Relaxed surfaces of SnP2N4 (Pna21)

Miller indices refer to the conventional cell with roughly a = 9.6 Å, b = 7.7 Å, c = 4.8 Å. A slab's termination, or an adsorbate's site, needn't be the most stable one. Unless it was free, the lattice is the bulk crystal's, which may come from another functional.

A (110) slab (32 N, 16 P and 8 Sn atoms), relaxed in r2SCAN+rVV10:
56
Lattice="4.7809 0 0 0 12.3563 0 0 0 26.6319" pbc="T T F"
Sn 1.35 2.01 6.982
N 4.258 1.381 7.413
N 4.56 6.966 8.459
Sn 1.072 10.226 8.46
P 3.791 0.97 8.853
N 2.147 1.266 8.988
P 1.172 6.579 9.053
N 4.101 11.717 9.111
N 2.167 7.773 9.173
N 1.529 5.122 9.443
P 3.747 7.764 9.611
N 4.198 9.325 9.574
N 4.528 1.819 10.085
P 3.659 10.701 10.28
P 1.334 1.63 10.365
N 2.065 10.544 10.575
P 1.314 4.542 10.94
N 1.882 3.035 11.024
N 4.076 7.167 11.073
N 4.528 4.52 11.416
N 1.634 0.62 11.582
N 4.46 11.014 11.677
P 1.283 11.428 11.738
P 3.719 5.843 11.909
N 2.134 5.477 12.023
Sn 3.724 2.473 12.106
Sn 1.33 7.351 13.147
N 1.792 10.916 13.207
N 4.182 6.311 13.425
Sn 3.72 9.876 13.485
Sn 1.334 2.398 14.526
N 4.525 11.751 14.609
P 1.328 11.385 14.723
P 3.674 5.799 14.894
N 4.025 4.251 15.05
N 2.07 6.213 14.955
N 2.138 0.351 15.216
N 4.273 1.836 15.607
N 1.685 10.061 15.559
P 3.704 0.33 15.692
N 4.456 6.683 16.057
P 3.724 3.241 16.267
P 1.268 6.526 16.352
N 2.137 3.052 16.547
P 1.356 9.463 17.021
N 1.808 7.903 17.058
N 3.92 12.106 17.189
N 1.711 5.51 17.521
N 4.557 9.454 17.459
N 4.538 3.605 17.644
P 3.562 10.649 17.579
P 1.401 3.901 17.779
Sn 3.462 7.001 18.172
N 2.17 10.262 18.173
N 1.868 3.49 19.219
Sn 3.74 2.861 19.65

A (010) slab (32 N, 16 P and 8 Sn atoms), relaxed in r2SCAN+rVV10:
56
Lattice="4.7809 0 0 0 9.6171 0 0 0 28.6591" pbc="T T F"
N 1.861 1.847 7.042
Sn 3.727 1.074 7.081
N 1.509 4.482 7.229
N 4.571 6.609 7.596
P 1.137 5.835 7.825
P 1.366 3.012 7.954
N 4.543 2.738 8.329
N 2.149 6.709 8.675
P 3.747 6.436 8.983
N 2.14 3.172 9.441
Sn 1.238 8.793 9.416
P 3.729 3.476 9.536
N 4.124 5.042 9.687
N 4.186 7.696 9.923
N 4.01 0.295 11.043
N 4.224 2.92 11.011
P 3.666 8.372 11.326
Sn 1.348 3.931 11.443
N 2.084 8 11.456
P 3.708 1.634 11.874
N 2.114 1.908 12.187
N 4.471 7.766 12.61
P 1.288 8.035 12.905
N 4.507 1.672 13.315
Sn 3.695 5.714 13.3
P 1.306 1.294 13.465
N 1.622 9.365 13.725
N 1.805 6.751 13.768
N 1.805 1.943 14.891
N 1.622 4.557 14.934
P 1.306 6.102 15.194
N 4.507 6.481 15.344
Sn 3.695 0.905 15.359
P 1.288 3.227 15.754
N 4.471 2.957 16.049
N 2.114 6.717 16.472
P 3.708 6.443 16.785
N 2.084 3.191 17.203
Sn 1.348 8.739 17.216
P 3.666 3.564 17.333
N 4.01 5.103 17.616
N 4.224 7.728 17.648
N 4.186 2.888 18.736
N 4.124 0.234 18.972
P 3.729 8.285 19.123
Sn 1.238 3.985 19.243
N 2.14 7.98 19.218
P 3.747 1.628 19.676
N 2.149 1.901 19.984
N 4.543 7.547 20.33
P 1.366 7.821 20.705
P 1.137 1.026 20.834
N 4.571 1.8 21.063
N 1.509 9.291 21.43
Sn 3.727 5.882 21.578
N 1.861 6.656 21.617

A (120) slab (48 N, 24 P and 12 Sn atoms), relaxed in r2SCAN+rVV10 with the first 37 atoms held:
84
Lattice="4.7809 0 0 0 20.7399 0 0 0 27.1191" pbc="T T F"
P 1.311 4.225 11.434
N 4.207 9.114 11.482
N 4.5 4.085 11.825
N 4.014 11.587 11.756
Sn 3.707 17.438 11.792
Sn 3.707 1.941 11.933
N 1.816 18.563 11.853
P 3.702 13.131 12.025
N 2.109 13.503 12.208
N 4.014 6.67 12.421
P 3.697 10.244 12.563
N 2.12 4.723 12.784
P 3.697 5.143 12.771
N 2.12 9.933 12.846
N 4.51 13.709 13.342
P 1.306 18.499 13.417
N 4.51 18.919 13.404
P 1.306 13.398 13.624
N 1.624 16.972 13.767
N 4.5 10.139 13.98
P 1.311 10.511 14.163
Sn 1.317 0.961 14.255
N 4.207 5.079 14.335
Sn 1.317 6.204 14.396
N 1.624 12.055 14.432
N 2.109 19.557 14.363
N 1.816 14.528 14.706
P 3.702 19.417 14.754
P 1.311 16.046 15.031
N 4.207 0.195 15.079
N 4.014 2.668 15.354
Sn 3.707 8.519 15.389
N 4.5 15.906 15.422
N 1.816 9.644 15.45
Sn 3.707 13.762 15.531
P 3.702 4.212 15.622
N 2.109 4.584 15.806
Sn 1.329 3.049 6.843
N 4.239 2.325 7.094
N 3.927 20.628 8.177
P 3.747 1.528 8.339
N 2.131 1.869 8.575
P 3.553 19.582 9.218
N 2.203 18.783 9.295
N 4.515 1.876 9.791
N 4.522 7.119 9.82
P 1.325 1.639 9.97
N 1.631 5.187 10.172
P 1.172 6.662 10.221
N 4.561 19.064 10.335
Sn 1.247 14.611 10.41
P 1.381 19.435 10.529
N 1.736 0.247 10.706
N 2.142 7.798 10.692
Sn 1.212 10.13 10.697
N 4.172 13.923 10.722
N 1.831 2.725 11.105
P 3.728 7.611 11.149
P 3.527 17.019 15.963
N 4.014 18.476 16.035
P 3.684 1.329 16.173
N 2.095 1.055 16.361
N 2.107 16.535 16.365
N 4.497 4.77 16.955
P 1.302 9.618 17.02
N 4.495 9.957 16.976
P 1.297 4.441 17.219
N 1.664 8.09 17.418
N 4.497 1.216 17.582
P 1.352 1.519 17.797
N 2.116 10.732 17.899
N 1.65 3.115 18.015
N 1.818 5.581 18.284
P 3.734 10.641 18.313
Sn 1.31 12.749 18.393
P 1.35 7.096 18.65
N 4.212 12.076 18.707
N 1.821 0.686 19.043
Sn 3.611 4.66 19.121
N 4.541 6.932 19.077
Sn 3.703 0.026 19.34
P 3.553 8.084 19.512
N 3.96 9.556 19.523
N 2.165 7.533 19.98

A (011) slab (48 N, 24 P and 12 Sn atoms), relaxed in r2SCAN+rVV10 with the first 28 atoms held:
84
Lattice="9.1129 0 0 0 9.6171 0 0 0 26.0909" pbc="T T F"
N 5.496 6.467 11.21
N 0.939 7.959 11.21
Sn 7.662 5.697 11.601
Sn 3.105 8.729 11.601
P 8.852 1.615 12.329
N 7.203 1.658 12.262
N 2.647 3.15 12.262
P 4.296 3.194 12.329
P 4.792 6.072 12.629
N 3.286 6.7 12.644
N 7.843 7.726 12.644
P 0.236 8.353 12.629
N 0.279 0.283 13.028
N 4.835 4.525 13.028
N 4.771 1.908 13.215
N 0.214 2.901 13.215
P 6.252 1.264 13.529
P 1.696 3.545 13.529
N 1.32 5.092 13.67
N 5.876 9.334 13.67
P 2.187 6.423 13.837
N 5.739 6.716 13.811
N 1.182 7.709 13.811
P 6.744 8.002 13.837
Sn 3.372 0.888 14.574
Sn 7.929 3.92 14.574
N 6.916 1.891 14.881
N 2.359 2.917 14.881
Sn 4.917 6.578 6.489
Sn 0.36 7.848 6.489
N 7.812 6.818 7.045
N 3.255 7.608 7.045
N 0.728 1.471 8.26
N 5.285 3.337 8.26
P 7.39 6.23 8.429
P 2.834 8.196 8.429
N 3.176 0.225 8.602
P 2.246 1.448 8.639
P 6.802 3.361 8.639
N 7.733 4.584 8.602
N 5.742 6.45 8.577
N 1.185 7.976 8.577
N 7.339 1.951 9.081
N 2.783 2.857 9.081
P 8.798 1.256 9.463
P 4.242 3.553 9.463
N 3.731 5.048 9.706
N 8.288 9.378 9.706
P 4.658 6.372 9.798
N 8.185 6.785 9.76
N 3.629 7.641 9.76
P 0.102 8.054 9.798
Sn 5.972 0.751 10.513
Sn 1.415 4.057 10.513
N 0.318 1.918 10.81
N 4.875 2.891 10.81
N 2.993 6.413 15.27
N 7.55 8.012 15.27
Sn 5.148 5.631 15.669
Sn 0.591 8.794 15.669
N 4.658 1.607 16.285
N 0.102 3.201 16.285
P 6.305 1.661 16.4
P 1.749 3.147 16.4
P 2.314 5.979 16.733
N 0.81 6.679 16.693
N 5.366 7.747 16.693
P 6.87 8.446 16.733
N 6.903 0.356 17.088
N 2.346 4.453 17.088
N 2.192 1.812 17.236
N 6.749 2.996 17.236
P 8.581 6.378 17.49
P 4.025 8.047 17.49
P 3.753 1.416 17.671
P 8.31 3.393 17.671
N 3.235 6.745 17.814
N 7.791 7.681 17.814
N 8.077 5.017 17.94
N 3.521 9.409 17.94
N 4.24 2.117 18.967
N 8.797 2.691 18.967
Sn 0.984 1.192 19.121
Sn 5.54 3.616 19.121
